Relaxed structures from a DFT study of the reaction PH2* → PH* + H* (decomposition of an adsorbed fragment; the group's H moves to a surface Si atom that is three or more bonds from its site, and its P atom bonds to a surface Si atom that is two bonds from its site) at the two atoms of one dimer (Si-PH2 and Si-H) on otherwise clean Si(001)-2×1, with one C atom just under the site

They can include metastable forms and reference structures, such as a clean host or a free molecule. Learned potentials proposed many of the starting structures, and made any amorphous part.

A slab (CH35PSi111), relaxed in r2SCAN+rVV10 with the first 64 atoms held:
148
Lattice="15.3748 0 0 0 15.3748 0 0 0 25" pbc="T T F"
H 1.922 0.789 6
H 5.766 0.789 6
H 9.609 0.789 6
H 13.453 0.789 6
H 1.922 3.055 6
H 5.766 3.055 6
H 9.609 3.055 6
H 13.453 3.055 6
H 1.922 4.633 6
H 5.766 4.633 6
H 9.609 4.633 6
H 13.453 4.633 6
H 1.922 6.899 6
H 5.766 6.899 6
H 9.609 6.899 6
H 13.453 6.899 6
H 1.922 8.476 6
H 5.766 8.476 6
H 9.609 8.476 6
H 13.453 8.476 6
H 1.922 10.742 6
H 5.766 10.742 6
H 9.609 10.742 6
H 13.453 10.742 6
H 1.922 12.32 6
H 5.766 12.32 6
H 9.609 12.32 6
H 13.453 12.32 6
H 1.922 14.586 6
H 5.766 14.586 6
H 9.609 14.586 6
H 13.453 14.586 6
Si 1.922 1.922 6.968
Si 5.766 1.922 6.968
Si 9.609 1.922 6.968
Si 13.453 1.922 6.968
Si 1.922 5.766 6.968
Si 5.766 5.766 6.968
Si 9.609 5.766 6.968
Si 13.453 5.766 6.968
Si 1.922 9.609 6.968
Si 5.766 9.609 6.968
Si 9.609 9.609 6.968
Si 13.453 9.609 6.968
Si 1.922 13.453 6.968
Si 5.766 13.453 6.968
Si 9.609 13.453 6.968
Si 13.453 13.453 6.968
Si 0 1.922 8.327
Si 3.844 1.922 8.327
Si 7.687 1.922 8.327
Si 11.531 1.922 8.327
Si 0 5.766 8.327
Si 3.844 5.766 8.327
Si 7.687 5.766 8.327
Si 11.531 5.766 8.327
Si 0 9.609 8.327
Si 3.844 9.609 8.327
Si 7.687 9.609 8.327
Si 11.531 9.609 8.327
Si 0 13.453 8.327
Si 3.844 13.453 8.327
Si 7.687 13.453 8.327
Si 11.531 13.453 8.327
Si 3.89 0 9.677
Si 7.666 0 9.691
Si 11.55 0.005 9.717
Si 15.329 0.002 9.695
Si 7.643 3.833 9.656
Si 11.568 3.845 9.677
Si 15.341 3.843 9.676
Si 3.888 3.854 9.692
Si 0.003 7.686 9.686
Si 3.92 7.679 9.676
Si 7.67 7.7 9.653
Si 11.591 7.686 9.686
Si 3.856 11.531 9.686
Si 7.631 11.53 9.686
Si 11.533 11.524 9.701
Si 15.299 11.53 9.684
Si 1.933 0.003 10.935
Si 9.591 3.838 10.909
Si 1.919 3.857 10.944
Si 1.979 7.683 10.945
Si 9.614 7.699 10.92
Si 1.881 11.536 10.937
Si 9.592 0.008 11.021
Si 9.566 11.506 10.981
Si 13.456 3.832 11.117
Si 5.793 3.857 11.134
Si 5.818 7.68 11.116
Si 13.494 7.692 11.124
Si 5.74 11.533 11.135
Si 5.779 15.372 11.123
Si 13.447 0.008 11.173
Si 13.415 11.523 11.156
Si 9.49 5.763 12.183
Si 1.916 1.927 12.255
Si 9.57 1.977 12.318
Si 2.049 5.769 12.289
Si 1.913 9.613 12.26
Si 9.548 9.573 12.299
Si 9.589 13.426 12.31
Si 1.902 13.458 12.265
Si 5.745 1.922 12.517
Si 6.123 5.776 12.52
Si 13.517 5.758 12.49
Si 5.745 9.597 12.516
Si 5.738 13.459 12.537
Si 13.434 1.95 12.578
Si 13.438 9.587 12.563
Si 13.428 13.446 12.572
C 7.934 5.783 13.301
Si 11.422 5.761 13.611
Si 3.733 1.817 13.773
Si 11.375 1.946 13.829
Si 0.114 2.043 13.802
Si 7.708 2.141 13.828
Si 0.175 5.657 13.786
Si 3.974 5.868 13.796
Si 7.721 9.437 13.812
Si 3.737 9.508 13.781
Si 11.373 9.551 13.781
Si 0.109 9.7 13.808
Si 0.092 13.344 13.81
Si 7.75 13.397 13.804
Si 11.389 13.475 13.826
Si 3.718 13.57 13.795
Si 0.982 0.003 14.531
Si 2.95 3.884 14.509
Si 1.041 7.678 14.53
Si 2.853 11.532 14.531
Si 8.642 0.088 14.561
Si 8.288 4.386 14.618
Si 8.276 7.192 14.611
Si 10.662 3.96 14.83
Si 10.668 7.566 14.872
Si 10.757 11.491 14.928
Si 8.37 11.415 15.018
Si 10.85 0.026 15.104
Si 0.718 3.856 15.245
Si 3.283 7.675 15.222
Si 3.21 0.013 15.251
Si 0.63 11.523 15.258
H 6.269 5.787 15.871
H 11.031 7.501 16.318
P 7.618 5.787 16.353
H 7.853 11.467 16.415

A slab (CH35PSi111), relaxed in r2SCAN+rVV10 with the first 64 atoms held:
148
Lattice="15.3748 0 0 0 15.3748 0 0 0 25" pbc="T T F"
H 1.922 0.789 6
H 5.766 0.789 6
H 9.609 0.789 6
H 13.453 0.789 6
H 1.922 3.055 6
H 5.766 3.055 6
H 9.609 3.055 6
H 13.453 3.055 6
H 1.922 4.633 6
H 5.766 4.633 6
H 9.609 4.633 6
H 13.453 4.633 6
H 1.922 6.899 6
H 5.766 6.899 6
H 9.609 6.899 6
H 13.453 6.899 6
H 1.922 8.476 6
H 5.766 8.476 6
H 9.609 8.476 6
H 13.453 8.476 6
H 1.922 10.742 6
H 5.766 10.742 6
H 9.609 10.742 6
H 13.453 10.742 6
H 1.922 12.32 6
H 5.766 12.32 6
H 9.609 12.32 6
H 13.453 12.32 6
H 1.922 14.586 6
H 5.766 14.586 6
H 9.609 14.586 6
H 13.453 14.586 6
Si 1.922 1.922 6.968
Si 5.766 1.922 6.968
Si 9.609 1.922 6.968
Si 13.453 1.922 6.968
Si 1.922 5.766 6.968
Si 5.766 5.766 6.968
Si 9.609 5.766 6.968
Si 13.453 5.766 6.968
Si 1.922 9.609 6.968
Si 5.766 9.609 6.968
Si 9.609 9.609 6.968
Si 13.453 9.609 6.968
Si 1.922 13.453 6.968
Si 5.766 13.453 6.968
Si 9.609 13.453 6.968
Si 13.453 13.453 6.968
Si 0 1.922 8.327
Si 3.844 1.922 8.327
Si 7.687 1.922 8.327
Si 11.531 1.922 8.327
Si 0 5.766 8.327
Si 3.844 5.766 8.327
Si 7.687 5.766 8.327
Si 11.531 5.766 8.327
Si 0 9.609 8.327
Si 3.844 9.609 8.327
Si 7.687 9.609 8.327
Si 11.531 9.609 8.327
Si 0 13.453 8.327
Si 3.844 13.453 8.327
Si 7.687 13.453 8.327
Si 11.531 13.453 8.327
Si 7.662 0 9.686
Si 11.562 0.007 9.708
Si 15.331 0.002 9.696
Si 7.638 3.833 9.656
Si 11.565 3.845 9.68
Si 15.337 3.844 9.679
Si 3.884 3.854 9.693
Si 0.008 7.686 9.688
Si 3.926 7.68 9.681
Si 7.672 7.7 9.654
Si 11.602 7.683 9.679
Si 3.855 11.532 9.686
Si 7.625 11.53 9.689
Si 11.525 11.524 9.705
Si 15.297 11.531 9.687
Si 3.892 15.373 9.68
Si 1.934 0.003 10.937
Si 9.584 3.835 10.91
Si 1.916 3.859 10.947
Si 1.984 7.683 10.949
Si 9.626 7.689 10.903
Si 1.88 11.536 10.937
Si 9.6 0.014 10.989
Si 9.557 11.508 10.991
Si 13.451 3.831 11.123
Si 5.788 3.856 11.134
Si 5.825 7.683 11.126
Si 13.497 7.689 11.126
Si 5.735 11.533 11.139
Si 5.782 15.365 11.13
Si 13.449 0.013 11.173
Si 13.409 11.527 11.159
Si 9.493 5.766 12.184
Si 1.91 1.928 12.258
Si 9.572 1.96 12.301
Si 2.052 5.77 12.296
Si 1.916 9.615 12.261
Si 9.536 9.556 12.293
Si 9.571 13.449 12.302
Si 1.9 13.458 12.267
Si 5.74 1.92 12.513
Si 6.123 5.771 12.525
Si 13.511 5.758 12.5
Si 5.752 9.604 12.527
Si 13.417 1.948 12.588
Si 13.446 9.589 12.562
Si 5.747 13.452 12.553
Si 13.424 13.452 12.576
C 7.937 5.778 13.307
Si 11.408 5.762 13.621
Si 3.73 1.819 13.772
Si 11.347 1.937 13.833
Si 0.105 2.045 13.806
Si 7.707 2.134 13.814
Si 0.173 5.657 13.791
Si 3.978 5.868 13.808
Si 3.739 9.511 13.785
Si 7.732 9.482 13.824
Si 11.383 9.517 13.786
Si 0.114 9.702 13.81
Si 0.09 13.346 13.814
Si 7.759 13.352 13.832
Si 3.717 13.569 13.797
Si 11.383 13.552 13.834
Si 0.981 0.007 14.532
Si 2.951 3.886 14.514
Si 1.045 7.677 14.53
Si 2.85 11.533 14.535
Si 10.47 11.516 14.55
Si 8.629 0.075 14.579
Si 8.304 4.373 14.618
Si 8.257 7.21 14.61
Si 10.684 3.956 14.892
Si 10.645 7.557 14.892
Si 10.843 0.052 15.193
Si 3.284 7.678 15.228
Si 8.264 11.422 15.184
Si 3.208 0.014 15.251
Si 0.717 3.857 15.251
Si 0.626 11.525 15.263
P 7.372 5.771 16.194
H 11.022 4.055 16.343
H 11.015 7.508 16.336
H 8.367 5.779 17.209

A slab (CH35PSi111), relaxed in r2SCAN+rVV10 with the first 64 atoms held:
148
Lattice="15.3748 0 0 0 15.3748 0 0 0 25" pbc="T T F"
H 1.922 0.789 6
H 5.766 0.789 6
H 9.609 0.789 6
H 13.453 0.789 6
H 1.922 3.055 6
H 5.766 3.055 6
H 9.609 3.055 6
H 13.453 3.055 6
H 1.922 4.633 6
H 5.766 4.633 6
H 9.609 4.633 6
H 13.453 4.633 6
H 1.922 6.899 6
H 5.766 6.899 6
H 9.609 6.899 6
H 13.453 6.899 6
H 1.922 8.476 6
H 5.766 8.476 6
H 9.609 8.476 6
H 13.453 8.476 6
H 1.922 10.742 6
H 5.766 10.742 6
H 9.609 10.742 6
H 13.453 10.742 6
H 1.922 12.32 6
H 5.766 12.32 6
H 9.609 12.32 6
H 13.453 12.32 6
H 1.922 14.586 6
H 5.766 14.586 6
H 9.609 14.586 6
H 13.453 14.586 6
Si 1.922 1.922 6.968
Si 5.766 1.922 6.968
Si 9.609 1.922 6.968
Si 13.453 1.922 6.968
Si 1.922 5.766 6.968
Si 5.766 5.766 6.968
Si 9.609 5.766 6.968
Si 13.453 5.766 6.968
Si 1.922 9.609 6.968
Si 5.766 9.609 6.968
Si 9.609 9.609 6.968
Si 13.453 9.609 6.968
Si 1.922 13.453 6.968
Si 5.766 13.453 6.968
Si 9.609 13.453 6.968
Si 13.453 13.453 6.968
Si 0 1.922 8.327
Si 3.844 1.922 8.327
Si 7.687 1.922 8.327
Si 11.531 1.922 8.327
Si 0 5.766 8.327
Si 3.844 5.766 8.327
Si 7.687 5.766 8.327
Si 11.531 5.766 8.327
Si 0 9.609 8.327
Si 3.844 9.609 8.327
Si 7.687 9.609 8.327
Si 11.531 9.609 8.327
Si 0 13.453 8.327
Si 3.844 13.453 8.327
Si 7.687 13.453 8.327
Si 11.531 13.453 8.327
Si 3.892 -0.001 9.681
Si 7.662 0 9.687
Si 11.56 0.008 9.708
Si 15.33 0.003 9.695
Si 7.639 3.833 9.655
Si 11.565 3.845 9.679
Si 15.337 3.843 9.679
Si 3.885 3.854 9.693
Si 0.008 7.686 9.687
Si 3.927 7.68 9.681
Si 7.672 7.701 9.654
Si 11.603 7.684 9.678
Si 3.855 11.531 9.687
Si 7.625 11.53 9.689
Si 11.524 11.524 9.705
Si 15.296 11.531 9.686
Si 1.933 0.004 10.936
Si 9.585 3.835 10.908
Si 1.916 3.858 10.945
Si 1.984 7.684 10.947
Si 9.627 7.69 10.901
Si 1.88 11.536 10.936
Si 9.598 0.015 10.992
Si 9.556 11.509 10.991
Si 13.451 3.831 11.123
Si 5.789 3.856 11.135
Si 5.827 7.684 11.128
Si 13.498 7.688 11.124
Si 5.736 11.533 11.142
Si 5.783 15.365 11.133
Si 13.448 0.015 11.173
Si 13.408 11.526 11.158
Si 9.495 5.766 12.179
Si 1.909 1.928 12.258
Si 9.569 1.962 12.302
Si 2.049 5.769 12.291
Si 1.916 9.615 12.262
Si 9.537 9.555 12.292
Si 9.57 13.449 12.304
Si 1.896 13.458 12.264
Si 5.74 1.921 12.517
Si 6.127 5.772 12.524
Si 13.51 5.758 12.499
Si 5.753 9.604 12.533
Si 13.415 1.95 12.59
Si 13.446 9.587 12.56
Si 5.745 13.451 12.557
Si 13.424 13.453 12.573
C 7.942 5.779 13.307
Si 11.408 5.761 13.617
Si 3.728 1.817 13.774
Si 11.342 1.942 13.834
Si 0.104 2.047 13.805
Si 7.707 2.136 13.82
Si 0.173 5.657 13.789
Si 3.974 5.869 13.8
Si 3.738 9.513 13.788
Si 7.737 9.48 13.828
Si 11.383 9.512 13.783
Si 0.112 9.702 13.81
Si 0.087 13.347 13.812
Si 7.759 13.349 13.837
Si 3.71 13.57 13.795
Si 11.386 13.552 13.832
Si 0.978 0.008 14.532
Si 2.946 3.886 14.509
Si 1.044 7.678 14.532
Si 2.84 11.534 14.534
Si 8.626 0.074 14.583
Si 8.29 4.382 14.626
Si 8.25 7.201 14.619
Si 10.482 11.514 14.55
Si 10.674 3.961 14.892
Si 10.642 7.553 14.89
Si 10.84 0.053 15.188
Si 3.285 7.677 15.23
Si 8.277 11.418 15.181
Si 3.205 0.013 15.254
Si 0.715 3.858 15.254
Si 0.616 11.526 15.267
H 6.254 5.774 15.873
H 11.025 4.06 16.34
H 11.023 7.508 16.331
P 7.602 5.777 16.358

A slab (CH35PSi111), relaxed in r2SCAN+rVV10 with the first 64 atoms held:
148
Lattice="15.3748 0 0 0 15.3748 0 0 0 25" pbc="T T F"
H 1.922 0.789 6
H 5.766 0.789 6
H 9.609 0.789 6
H 13.453 0.789 6
H 1.922 3.055 6
H 5.766 3.055 6
H 9.609 3.055 6
H 13.453 3.055 6
H 1.922 4.633 6
H 5.766 4.633 6
H 9.609 4.633 6
H 13.453 4.633 6
H 1.922 6.899 6
H 5.766 6.899 6
H 9.609 6.899 6
H 13.453 6.899 6
H 1.922 8.476 6
H 5.766 8.476 6
H 9.609 8.476 6
H 13.453 8.476 6
H 1.922 10.742 6
H 5.766 10.742 6
H 9.609 10.742 6
H 13.453 10.742 6
H 1.922 12.32 6
H 5.766 12.32 6
H 9.609 12.32 6
H 13.453 12.32 6
H 1.922 14.586 6
H 5.766 14.586 6
H 9.609 14.586 6
H 13.453 14.586 6
Si 1.922 1.922 6.968
Si 5.766 1.922 6.968
Si 9.609 1.922 6.968
Si 13.453 1.922 6.968
Si 1.922 5.766 6.968
Si 5.766 5.766 6.968
Si 9.609 5.766 6.968
Si 13.453 5.766 6.968
Si 1.922 9.609 6.968
Si 5.766 9.609 6.968
Si 9.609 9.609 6.968
Si 13.453 9.609 6.968
Si 1.922 13.453 6.968
Si 5.766 13.453 6.968
Si 9.609 13.453 6.968
Si 13.453 13.453 6.968
Si 0 1.922 8.327
Si 3.844 1.922 8.327
Si 7.687 1.922 8.327
Si 11.531 1.922 8.327
Si 0 5.766 8.327
Si 3.844 5.766 8.327
Si 7.687 5.766 8.327
Si 11.531 5.766 8.327
Si 0 9.609 8.327
Si 3.844 9.609 8.327
Si 7.687 9.609 8.327
Si 11.531 9.609 8.327
Si 0 13.453 8.327
Si 3.844 13.453 8.327
Si 7.687 13.453 8.327
Si 11.531 13.453 8.327
Si 11.573 0.002 9.695
Si 15.331 0.003 9.694
Si 7.655 3.836 9.663
Si 11.585 3.846 9.672
Si 15.35 3.843 9.671
Si 3.894 3.858 9.694
Si 3.93 7.678 9.695
Si 7.66 7.702 9.661
Si 11.58 7.687 9.698
Si 15.368 7.685 9.689
Si 3.835 11.538 9.677
Si 7.623 11.53 9.687
Si 11.506 11.516 9.717
Si 15.289 11.532 9.681
Si 3.885 15.371 9.671
Si 7.663 15.371 9.679
Si 1.935 0.001 10.935
Si 9.613 3.811 10.912
Si 1.926 3.858 10.945
Si 1.973 7.686 10.944
Si 9.592 7.716 10.941
Si 1.868 11.541 10.937
Si 9.532 11.477 11.021
Si 9.611 15.331 10.96
Si 13.47 3.823 11.111
Si 5.805 3.866 11.139
Si 13.482 7.695 11.139
Si 13.408 11.533 11.148
Si 5.716 11.567 11.108
Si 5.773 15.354 11.107
Si 13.453 0.009 11.17
Si 5.839 7.686 11.161
Si 9.584 5.753 12.178
Si 1.917 1.927 12.255
Si 9.632 1.898 12.264
Si 2.043 5.773 12.288
Si 1.9 9.615 12.256
Si 9.602 13.429 12.305
Si 1.906 13.46 12.273
Si 9.522 9.54 12.389
Si 5.72 1.907 12.474
Si 13.515 5.741 12.487
Si 5.721 9.66 12.493
Si 13.426 1.949 12.578
Si 6.119 5.76 12.577
Si 13.423 9.609 12.559
Si 5.763 13.466 12.554
Si 13.422 13.452 12.567
C 7.975 5.715 13.404
Si 7.712 1.993 13.721
Si 11.449 5.69 13.651
Si 3.734 1.814 13.775
Si 0.111 2.038 13.795
Si 11.371 1.974 13.83
Si 0.166 5.64 13.783
Si 3.946 5.87 13.815
Si 3.72 9.53 13.771
Si 11.377 9.642 13.809
Si 0.091 9.712 13.8
Si 0.085 13.345 13.809
Si 7.786 13.377 13.822
Si 11.391 13.481 13.811
Si 3.73 13.577 13.799
Si 7.631 9.811 13.887
Si 8.695 4.079 14.127
Si 8.502 7.207 14.432
Si 0.983 -0.001 14.528
Si 8.711 0.027 14.526
Si 2.94 3.875 14.516
Si 1.004 7.678 14.506
Si 2.843 11.552 14.535
Si 10.826 7.592 14.842
H 5.967 7.623 14.856
Si 10.733 11.562 15.029
Si 10.918 0.034 15.115
Si 10.791 3.939 15.079
Si 0.71 3.845 15.25
Si 3.237 7.696 15.217
Si 3.212 0.015 15.257
Si 0.62 11.527 15.259
Si 8.317 11.603 15.318
P 7.004 8.294 15.576
H 11.019 7.5 16.318
H 11.389 11.535 16.371

A slab (CH35PSi111), relaxed in r2SCAN+rVV10 with the first 64 atoms held:
148
Lattice="15.3748 0 0 0 15.3748 0 0 0 25" pbc="T T F"
H 1.922 0.789 6
H 5.766 0.789 6
H 9.609 0.789 6
H 13.453 0.789 6
H 1.922 3.055 6
H 5.766 3.055 6
H 9.609 3.055 6
H 13.453 3.055 6
H 1.922 4.633 6
H 5.766 4.633 6
H 9.609 4.633 6
H 13.453 4.633 6
H 1.922 6.899 6
H 5.766 6.899 6
H 9.609 6.899 6
H 13.453 6.899 6
H 1.922 8.476 6
H 5.766 8.476 6
H 9.609 8.476 6
H 13.453 8.476 6
H 1.922 10.742 6
H 5.766 10.742 6
H 9.609 10.742 6
H 13.453 10.742 6
H 1.922 12.32 6
H 5.766 12.32 6
H 9.609 12.32 6
H 13.453 12.32 6
H 1.922 14.586 6
H 5.766 14.586 6
H 9.609 14.586 6
H 13.453 14.586 6
Si 1.922 1.922 6.968
Si 5.766 1.922 6.968
Si 9.609 1.922 6.968
Si 13.453 1.922 6.968
Si 1.922 5.766 6.968
Si 5.766 5.766 6.968
Si 9.609 5.766 6.968
Si 13.453 5.766 6.968
Si 1.922 9.609 6.968
Si 5.766 9.609 6.968
Si 9.609 9.609 6.968
Si 13.453 9.609 6.968
Si 1.922 13.453 6.968
Si 5.766 13.453 6.968
Si 9.609 13.453 6.968
Si 13.453 13.453 6.968
Si 0 1.922 8.327
Si 3.844 1.922 8.327
Si 7.687 1.922 8.327
Si 11.531 1.922 8.327
Si 0 5.766 8.327
Si 3.844 5.766 8.327
Si 7.687 5.766 8.327
Si 11.531 5.766 8.327
Si 0 9.609 8.327
Si 3.844 9.609 8.327
Si 7.687 9.609 8.327
Si 11.531 9.609 8.327
Si 0 13.453 8.327
Si 3.844 13.453 8.327
Si 7.687 13.453 8.327
Si 11.531 13.453 8.327
Si 11.572 0.002 9.695
Si 15.33 0.003 9.695
Si 7.654 3.837 9.664
Si 11.584 3.845 9.673
Si 15.352 3.844 9.672
Si 3.893 3.858 9.694
Si 3.927 7.678 9.691
Si 7.661 7.702 9.659
Si 11.581 7.688 9.698
Si 15.37 7.686 9.692
Si 3.836 11.538 9.676
Si 7.624 11.529 9.688
Si 11.507 11.515 9.719
Si 15.29 11.531 9.682
Si 3.883 15.371 9.67
Si 7.663 15.371 9.679
Si 1.933 0.001 10.935
Si 9.612 3.813 10.916
Si 1.927 3.862 10.948
Si 1.976 7.685 10.947
Si 9.594 7.721 10.938
Si 1.869 11.539 10.939
Si 9.532 11.475 11.025
Si 9.61 15.331 10.96
Si 13.472 3.824 11.111
Si 5.802 3.869 11.138
Si 5.835 7.685 11.149
Si 13.483 7.696 11.141
Si 5.717 11.565 11.106
Si 5.771 15.355 11.103
Si 13.452 0.008 11.173
Si 13.408 11.53 11.152
Si 9.581 5.76 12.173
Si 1.918 1.927 12.253
Si 9.627 1.898 12.266
Si 2.053 5.774 12.295
Si 1.906 9.615 12.261
Si 9.6 13.43 12.304
Si 1.905 13.46 12.271
Si 9.53 9.537 12.397
Si 5.716 1.908 12.469
Si 13.522 5.742 12.488
Si 5.723 9.652 12.484
Si 5.758 13.466 12.548
Si 13.428 1.95 12.578
Si 6.117 5.768 12.572
Si 13.426 9.608 12.567
Si 13.422 13.45 12.572
C 7.97 5.734 13.39
Si 11.451 5.694 13.643
Si 7.705 1.999 13.718
Si 3.733 1.817 13.771
Si 0.114 2.04 13.795
Si 11.371 1.975 13.83
Si 0.173 5.646 13.787
Si 3.962 5.88 13.827
Si 3.732 9.525 13.775
Si 11.378 9.639 13.821
Si 0.098 9.707 13.805
Si 0.087 13.344 13.81
Si 7.779 13.383 13.814
Si 11.386 13.476 13.813
Si 3.729 13.577 13.796
Si 7.622 9.793 13.887
Si 8.682 4.092 14.113
Si 8.493 7.206 14.443
Si 0.985 0 14.527
Si 8.701 0.032 14.523
Si 2.95 3.882 14.514
Si 1.025 7.678 14.512
Si 2.854 11.546 14.535
Si 10.824 7.584 14.846
Si 10.714 11.56 15.032
Si 10.909 0.034 15.107
Si 10.777 3.945 15.061
Si 0.719 3.847 15.248
Si 3.263 7.7 15.23
Si 3.213 0.016 15.254
Si 0.63 11.526 15.257
Si 8.289 11.609 15.316
P 6.954 8.286 15.554
H 11.019 7.488 16.322
H 11.359 11.537 16.38
H 7.913 8.793 16.479
